Relaxed structures: Cu(111) on Ga2O3(010) (β-gallia structure)

The metal film is strained to fit the substrate, and the learned potential PET-MAD placed it. DFT then relaxed the substrate's upper half and the film's two nearest planes, with the rest of the film rigid.

The substrate's slab alone (48 Ga and 72 O atoms), relaxed in r2SCAN+rVV10:
120
Lattice="2.7359 -11.2608 0 10.8343 5.6304 0 0 0 26.9445" pbc="T T F"
O 1.766 -7.044 5.524
O 5.247 -6.209 5.501
O 9.691 -5.056 5.5
O 13.173 -4.218 5.524
O 0.398 -1.414 5.524
O 3.88 -0.578 5.501
O 8.323 0.575 5.5
O 11.805 1.412 5.524
O 6.191 -8.68 5.566
O 4.823 -3.049 5.566
O 8.747 -2.587 5.566
O 7.379 3.044 5.566
Ga 9.238 -6.752 5.843
Ga 3.448 -6.577 5.85
Ga 11.491 -4.686 5.849
Ga 5.703 -4.513 5.842
Ga 7.87 -1.121 5.843
Ga 2.08 -0.947 5.85
Ga 10.123 0.945 5.849
Ga 4.335 1.117 5.842
Ga 3.334 -9.616 7.02
Ga 1.966 -3.985 7.02
Ga 11.605 -1.646 7.02
Ga 10.237 3.984 7.02
Ga 6.022 -7.596 7.067
O 7.877 -6.928 7.073
O 7.062 -4.335 7.074
Ga 8.917 -3.667 7.068
Ga 4.654 -1.966 7.067
O 6.509 -1.298 7.073
O 5.694 1.295 7.074
Ga 7.549 1.963 7.068
O 4.016 -7.862 7.177
O 11.614 -6.031 7.186
O 3.324 -5.231 7.186
O 10.923 -3.4 7.177
O 2.648 -2.232 7.177
O 10.246 -0.401 7.186
O 1.956 0.399 7.186
O 9.555 2.23 7.177
O 2.425 -9.801 8.649
O 6.211 -8.763 8.649
Ga 8.857 -6.78 8.649
Ga 3.52 -6.505 8.649
O 5.509 -6.252 8.649
O 9.429 -5.008 8.649
Ga 11.418 -4.756 8.649
Ga 6.082 -4.481 8.649
O 1.057 -4.171 8.649
O 4.843 -3.133 8.649
O 8.727 -2.498 8.649
O 12.513 -1.46 8.649
Ga 7.489 -1.15 8.649
Ga 2.152 -0.875 8.649
O 4.141 -0.622 8.649
O 8.061 0.622 8.649
Ga 10.05 0.875 8.649
Ga 4.714 1.15 8.649
O 7.359 3.133 8.649
O 11.145 4.171 8.649
Ga 3.424 -9.602 10.142
Ga 5.997 -7.569 10.109
Ga 2.056 -3.972 10.142
Ga 8.941 -3.692 10.11
Ga 4.629 -1.939 10.109
Ga 11.516 -1.661 10.142
Ga 7.573 1.939 10.11
Ga 10.148 3.969 10.142
O 4.009 -7.829 10.19
O 7.834 -6.991 10.161
O 11.693 -5.901 10.191
O 3.244 -5.361 10.191
O 7.104 -4.271 10.161
O 10.928 -3.433 10.19
O 2.641 -2.199 10.19
O 6.466 -1.361 10.161
O 10.325 -0.27 10.191
O 1.877 0.269 10.191
O 5.736 1.36 10.161
O 9.56 2.198 10.19
O 6.197 -8.842 11.593
O 5.505 -6.208 11.609
O 9.433 -5.055 11.61
O 4.829 -3.212 11.593
O 8.741 -2.42 11.594
O 4.137 -0.577 11.609
O 8.065 0.575 11.61
O 7.373 3.21 11.594
O 2.464 -9.735 11.739
O 1.096 -4.104 11.739
O 12.473 -1.528 11.741
O 11.105 4.102 11.741
Ga 8.757 -6.803 11.786
Ga 3.494 -6.507 11.776
Ga 11.443 -4.757 11.776
Ga 6.18 -4.46 11.786
Ga 7.389 -1.172 11.786
Ga 2.127 -0.876 11.776
Ga 10.075 0.873 11.776
Ga 4.812 1.17 11.786
Ga 6.079 -7.494 12.923
Ga 8.858 -3.769 12.923
Ga 4.711 -1.863 12.923
Ga 7.49 1.861 12.923
Ga 3.833 -9.563 12.951
Ga 2.465 -3.932 12.951
Ga 11.103 -1.701 12.951
Ga 9.735 3.93 12.951
O 4.277 -7.859 13.281
O 7.757 -7.035 13.276
O 11.596 -5.872 13.257
O 3.343 -5.391 13.257
O 7.18 -4.227 13.276
O 10.659 -3.404 13.282
O 2.91 -2.229 13.281
O 6.389 -1.404 13.276
O 10.228 -0.242 13.257
O 1.975 0.24 13.257
O 5.812 1.404 13.276
O 9.291 2.227 13.282

The strained film alone (100 Cu atoms), relaxed in r2SCAN+rVV10:
100
Lattice="2.7359 -11.2608 0 10.8343 5.6304 0 0 0 26.9445" pbc="T T F"
Cu 3.263 -8.554 15.61
Cu 5.43 -7.428 15.61
Cu 7.597 -6.302 15.61
Cu 3.149 -6.077 15.61
Cu 9.763 -5.176 15.61
Cu 5.316 -4.95 15.61
Cu 11.93 -4.05 15.61
Cu 7.483 -3.824 15.61
Cu 3.035 -3.599 15.61
Cu 9.65 -2.698 15.61
Cu 5.202 -2.473 15.61
Cu 0.755 -2.248 15.61
Cu 11.816 -1.572 15.61
Cu 7.369 -1.347 15.61
Cu 2.921 -1.122 15.61
Cu 9.536 -0.221 15.61
Cu 5.088 0.004 15.61
Cu 0.641 0.229 15.61
Cu 11.703 0.905 15.61
Cu 7.255 1.13 15.61
Cu 2.808 1.356 15.61
Cu 9.422 2.256 15.61
Cu 4.974 2.482 15.61
Cu 7.141 3.608 15.61
Cu 9.308 4.734 15.61
Cu 4.128 -9.684 17.645
Cu 6.295 -8.558 17.645
Cu 8.462 -7.432 17.645
Cu 4.015 -7.207 17.645
Cu 10.629 -6.306 17.645
Cu 6.181 -6.081 17.645
Cu 1.734 -5.856 17.645
Cu 12.796 -5.18 17.645
Cu 8.348 -4.955 17.645
Cu 3.901 -4.73 17.645
Cu 10.515 -3.829 17.645
Cu 6.068 -3.604 17.645
Cu 1.62 -3.378 17.645
Cu 12.682 -2.703 17.645
Cu 8.235 -2.478 17.645
Cu 3.787 -2.252 17.645
Cu 10.401 -1.352 17.645
Cu 5.954 -1.126 17.645
Cu 1.506 -0.901 17.645
Cu 8.121 0 17.645
Cu 3.673 0.225 17.645
Cu 10.288 1.126 17.645
Cu 5.84 1.351 17.645
Cu 8.007 2.477 17.645
Cu 10.174 3.603 17.645
Cu 2.71 -9.466 19.689
Cu 4.876 -8.34 19.689
Cu 7.043 -7.214 19.689
Cu 2.596 -6.989 19.689
Cu 9.21 -6.088 19.689
Cu 4.763 -5.863 19.689
Cu 11.377 -4.962 19.689
Cu 6.93 -4.736 19.689
Cu 2.482 -4.511 19.689
Cu 9.096 -3.61 19.689
Cu 4.649 -3.385 19.689
Cu 11.263 -2.484 19.689
Cu 6.816 -2.259 19.689
Cu 2.368 -2.034 19.689
Cu 8.983 -1.133 19.689
Cu 4.535 -0.908 19.689
Cu 11.149 -0.007 19.689
Cu 6.702 0.218 19.689
Cu 2.254 0.444 19.689
Cu 8.869 1.344 19.689
Cu 4.421 1.57 19.689
Cu 11.036 2.47 19.689
Cu 6.588 2.696 19.689
Cu 8.755 3.822 19.689
Cu 10.922 4.948 19.689
Cu 3.508 -10.742 21.745
Cu 5.675 -9.616 21.745
Cu 7.841 -8.49 21.745
Cu 3.394 -8.265 21.745
Cu 10.008 -7.364 21.745
Cu 5.561 -7.139 21.745
Cu 12.175 -6.238 21.745
Cu 7.728 -6.013 21.745
Cu 3.28 -5.787 21.745
Cu 9.895 -4.887 21.745
Cu 5.447 -4.661 21.745
Cu 12.061 -3.761 21.745
Cu 7.614 -3.535 21.745
Cu 3.166 -3.31 21.745
Cu 9.781 -2.409 21.745
Cu 5.333 -2.184 21.745
Cu 0.886 -1.959 21.745
Cu 11.948 -1.283 21.745
Cu 7.5 -1.058 21.745
Cu 3.053 -0.833 21.745
Cu 9.667 0.068 21.745
Cu 5.219 0.293 21.745
Cu 11.834 1.194 21.745
Cu 7.386 1.419 21.745
Cu 9.553 2.546 21.745
